Relaxed structures from a DFT study of an O vacancy holding one H in amorphous In-Ga-Zn oxide (In:Ga:Zn = 2:3:1)

They can include metastable forms and reference structures, such as a clean host or a free molecule. Learned potentials proposed many of the starting structures, and made any amorphous part.

A periodic cell (Ga36HIn24O101Zn12, charge +1), relaxed in r2SCAN:
174
Lattice="12.9499 0 0 0 12.9499 0 0 0 12.9499" pbc="T T T"
O 11.746 9.743 0.01
O 7.889 6.318 0.057
O 0.097 6.879 0.077
In 11.601 3.203 0.177
Ga 0.322 12.889 0.33
O 6.323 8.761 0.497
Zn 9.968 10.391 0.454
O 0.265 1.896 0.583
O 4.963 0.733 0.747
Zn 9.543 5.585 0.726
O 6.706 11.375 1.009
In 6.528 5.153 1.223
O 1.474 11.602 1.286
O 3.068 5.502 1.369
O 10.062 2.072 1.489
In 12.277 8.416 1.497
O 9.43 11.956 1.548
O 2.629 2.45 1.623
Ga 8.298 2.511 1.609
In 2.981 0.201 1.687
O 5.433 3.383 1.718
In 1.043 5.743 1.712
O 1.749 8.268 1.682
O 12.039 12.639 1.744
O 12.432 4.324 1.833
O 10.432 6.82 1.846
In 3.887 7.683 1.979
Ga 6.693 9.737 2.006
Ga 7.736 12.47 2.01
O 8.253 4.285 2.193
O 10.265 9.539 2.249
O 7.383 1.197 2.542
O 5.635 6.504 2.498
Ga 10.838 0.835 2.569
Zn 5.47 1.471 2.663
In 0.743 2.528 2.658
In 3.678 4.026 2.816
O 5.011 9.492 2.78
O 7.776 8.433 2.91
Ga 9.575 8.011 3.014
O 0.029 6.916 3.106
In 0.377 11.718 3.117
O 4.357 12.562 3.121
Zn 11.437 5.714 3.236
O 0.003 9.628 3.243
Ga 9.601 11.022 3.272
O 1.611 0.547 3.365
O 7.62 11.205 3.46
O 12.002 1.907 3.584
O 1.622 4.225 3.634
Ga 1.352 8.217 3.635
Ga 4.647 10.94 3.744
Ga 6.73 7.151 3.819
O 3.039 7.536 3.856
O 10.229 12.685 3.952
O 4.375 2.248 4.077
Ga 8.497 4.283 4.082
O 9.242 2.496 4.415
O 8.146 6.132 4.421
O 10.666 7.559 4.473
O 10.291 4.894 4.551
O 4.42 4.904 4.66
Zn 2.841 1.256 4.757
O 10.055 10.163 4.817
In 11.177 3.028 5.099
O 7.04 3.517 5.056
In 11.891 9.223 5.166
O 12.611 11.603 5.218
Ga 5.218 3.389 5.317
O 5.892 7.774 5.277
Zn 7.032 11.738 5.324
Ga 1.386 4.393 5.51
O 0.922 8.701 5.496
O 5.054 11.085 5.459
In 3.957 6.736 5.644
Ga 10.998 12.608 5.636
Ga 8.036 2.041 5.738
Ga 9.607 6.564 5.659
O 6.941 0.599 5.886
O 2.255 2.874 6.033
O 12.544 4.311 6.06
O 1.942 5.982 6.179
O 2.38 0.278 6.32
O 11.308 1.33 6.306
O 8.769 8.146 6.406
H 3.41 8.205 6.507
Ga 6.915 8.469 6.635
Ga 9.45 9.971 6.556
O 7.616 10.38 6.608
In 1.229 11.601 6.599
Ga 1.233 7.531 6.899
O 10.047 11.8 6.989
O 5.222 2.763 7.053
Ga 4.347 10.692 7.111
O 11.213 9.469 7.251
Ga 1.943 1.758 7.443
O 8.811 2.509 7.372
O 9.95 5.965 7.374
O 12.406 7.084 7.428
O 2.616 10.365 7.443
Zn 5.805 0.853 7.494
O 4.45 5.916 7.649
Ga 12.147 5.227 7.683
O 5.507 9.339 7.686
O 7.008 7.258 8.115
O 5.17 12.044 8.149
In 10.821 1.947 8.223
Ga 4.962 4.207 8.224
Zn 6.723 10.797 8.343
O 0.342 1.797 8.42
Ga 8.785 6.954 8.486
O 0.402 11.779 8.453
O 1.987 7.814 8.551
In 11.377 11.236 8.556
O 11.296 3.898 8.745
O 0.741 4.942 8.721
Ga 11.604 8.075 8.839
O 2.962 1.132 8.882
Ga 7.752 2.702 8.893
In 5.077 7.686 8.957
O 7.064 0.986 9.068
O 3.362 3.865 9.07
In 2.56 5.839 9.084
O 6.52 4.051 9.211
O 9.715 8.486 9.201
O 11.006 0.258 9.325
In 2.058 9.754 9.487
O 12.59 9.467 9.632
O 8.055 11.002 9.631
Zn 0.273 3.376 9.733
In 1.086 0.273 9.856
Zn 4.299 12.708 9.91
O 8.656 5.932 10.047
O 4.024 9.152 10.037
O 9.1 2.917 10.115
Ga 3.259 2.475 10.235
O 11.634 6.642 10.161
O 4.552 6.089 10.261
O 2.575 11.744 10.311
Ga 7.475 12.657 10.345
In 10.337 4.771 10.434
Ga 9.196 9.788 10.413
In 6.693 5.642 10.671
O 10.662 10.947 10.671
O 4.737 1.575 10.842
O 1.418 2.181 10.866
O 6.541 7.872 10.906
O 1.863 6.235 11.134
O 5.899 12.042 11.081
Ga 10.734 12.901 11.104
Ga 0.028 6.066 11.3
O 12.384 4.303 11.414
Ga 12.475 10.228 11.373
O 8.832 0.211 11.452
O 1.355 9.685 11.621
O 12.655 12.268 11.592
Ga 9.069 2.116 11.776
O 10.889 1.643 11.862
In 4.913 9.105 11.871
O 3.293 3.46 12.068
In 3.653 5.569 12.146
O 8.914 9.285 12.149
O 5.705 4.731 12.294
Zn 2.409 11.266 12.255
Ga 7.628 8.013 12.408
O 9.848 4.176 12.462
In 5.334 2.566 12.587
Zn 1.792 8.079 12.61
O 2.206 0.414 12.657
Ga 1.97 2.291 12.71
O 7.57 2.421 12.843
O 3.751 7.636 12.822
Ga 5.413 12.098 12.838
O 4.143 10.786 12.911

A periodic cell (Ga36HIn24O101Zn12, charge +1), relaxed in HSE06:
174
Lattice="12.9499 0 0 0 12.9499 0 0 0 12.9499" pbc="T T T"
O 11.76 9.732 0
O 7.881 6.318 0.088
O 0.088 6.881 0.074
In 11.616 3.193 0.16
Ga 0.319 12.877 0.331
O 6.339 8.773 0.456
Zn 9.973 10.358 0.452
O 0.271 1.876 0.569
O 4.948 0.728 0.746
Zn 9.538 5.582 0.729
O 6.68 11.377 1.048
In 6.521 5.149 1.233
O 1.468 11.606 1.301
O 3.041 5.497 1.381
O 10.059 2.061 1.481
In 12.305 8.434 1.498
O 9.417 11.925 1.541
O 2.624 2.434 1.622
Ga 8.3 2.504 1.604
In 2.965 0.2 1.699
O 5.413 3.393 1.712
In 1.019 5.741 1.688
O 1.733 8.263 1.677
O 12.472 4.295 1.792
O 12.044 12.642 1.754
O 10.428 6.815 1.855
In 3.865 7.661 1.989
Ga 6.675 9.717 1.979
Ga 7.741 12.457 2.03
O 8.235 4.269 2.197
O 10.285 9.531 2.255
O 7.375 1.191 2.519
O 5.64 6.522 2.482
Ga 10.854 0.85 2.571
In 0.738 2.533 2.635
Zn 5.461 1.468 2.652
In 3.662 4.015 2.815
O 5.006 9.488 2.768
O 7.773 8.449 2.898
Ga 9.571 8.013 3.003
O 0.034 6.913 3.091
In 0.376 11.725 3.122
O 4.337 12.545 3.11
Zn 11.418 5.782 3.294
O 0.019 9.633 3.255
Ga 9.615 11.027 3.266
O 1.6 0.553 3.366
O 7.647 11.227 3.489
O 12.002 1.938 3.571
O 1.626 4.194 3.639
Ga 1.344 8.21 3.642
Ga 4.659 10.935 3.735
Ga 6.727 7.167 3.811
O 3.035 7.559 3.86
O 10.255 12.69 3.941
O 4.378 2.254 4.075
Ga 8.499 4.29 4.081
O 9.239 2.509 4.428
O 8.146 6.143 4.389
O 10.653 7.562 4.474
O 10.286 4.893 4.564
O 4.411 4.908 4.651
Zn 2.825 1.271 4.76
O 10.098 10.197 4.814
In 11.175 3.035 5.089
O 7.046 3.539 5.067
In 11.888 9.216 5.169
O 12.643 11.617 5.223
Ga 5.223 3.401 5.305
O 5.888 7.766 5.275
Zn 7.037 11.762 5.332
O 5.052 11.085 5.449
Ga 1.396 4.377 5.504
O 0.891 8.655 5.499
In 3.95 6.736 5.645
Ga 11.017 12.607 5.626
Ga 9.559 6.596 5.667
Ga 8.04 2.066 5.754
O 6.95 0.624 5.896
O 2.26 2.87 6.048
O 12.556 4.292 6.06
O 1.938 5.968 6.173
O 2.375 0.284 6.328
O 11.306 1.338 6.29
O 8.734 8.202 6.312
H 3.398 8.189 6.518
Ga 9.449 9.984 6.533
Ga 6.906 8.497 6.62
O 7.621 10.413 6.625
In 1.232 11.621 6.621
Ga 1.219 7.503 6.905
O 5.222 2.786 7.043
O 10.08 11.797 6.982
Ga 4.349 10.704 7.104
O 11.199 9.455 7.247
O 8.82 2.507 7.389
O 9.86 5.999 7.372
O 2.617 10.375 7.44
Zn 5.817 0.868 7.497
Ga 1.948 1.758 7.452
O 12.395 7.044 7.453
Ga 12.214 5.188 7.695
O 4.456 5.926 7.661
O 5.5 9.348 7.679
O 7.014 7.302 8.108
O 5.168 12.054 8.145
In 10.84 1.945 8.204
Ga 4.965 4.214 8.22
Zn 6.719 10.806 8.346
O 0.351 1.79 8.432
Ga 8.757 6.941 8.532
O 0.392 11.787 8.457
O 1.97 7.802 8.555
In 11.38 11.228 8.55
O 11.294 3.901 8.732
O 0.782 4.917 8.738
Ga 11.587 8.059 8.843
O 2.967 1.143 8.888
Ga 7.762 2.712 8.903
In 5.093 7.679 8.946
O 7.065 1.002 9.08
O 3.385 3.878 9.092
In 2.577 5.847 9.111
O 6.525 4.063 9.202
O 9.704 8.476 9.207
O 10.995 0.263 9.306
In 2.084 9.738 9.481
O 12.571 9.459 9.627
O 8.033 11 9.657
Zn 0.283 3.359 9.755
In 1.108 0.265 9.852
Zn 4.31 12.717 9.916
O 4.033 9.12 10.036
O 9.094 2.94 10.131
O 8.637 5.92 10.083
Ga 3.266 2.482 10.241
O 11.627 6.625 10.169
O 4.541 6.102 10.275
O 2.581 11.735 10.291
In 10.336 4.768 10.43
Ga 9.2 9.796 10.407
Ga 7.478 12.669 10.351
In 6.67 5.622 10.681
O 10.662 10.956 10.655
O 4.737 1.593 10.857
O 1.439 2.157 10.87
O 6.536 7.835 10.906
O 5.908 12.079 11.1
Ga 10.738 12.911 11.082
O 1.859 6.232 11.15
Ga 0.022 6.059 11.306
O 8.843 0.225 11.439
O 12.393 4.295 11.403
Ga 12.479 10.227 11.36
O 1.36 9.68 11.599
O 12.657 12.261 11.591
Ga 9.076 2.122 11.779
O 10.892 1.644 11.856
In 4.905 9.066 11.869
O 3.284 3.46 12.081
O 8.922 9.263 12.131
In 3.647 5.558 12.156
Zn 2.417 11.263 12.241
O 5.696 4.732 12.306
Ga 7.637 7.993 12.389
O 9.88 4.183 12.462
In 5.33 2.563 12.599
Zn 1.791 8.07 12.601
O 2.211 0.391 12.667
Ga 1.98 2.267 12.712
O 7.575 2.431 12.84
O 3.751 7.617 12.84
Ga 5.409 12.09 12.849
O 4.154 10.766 12.873
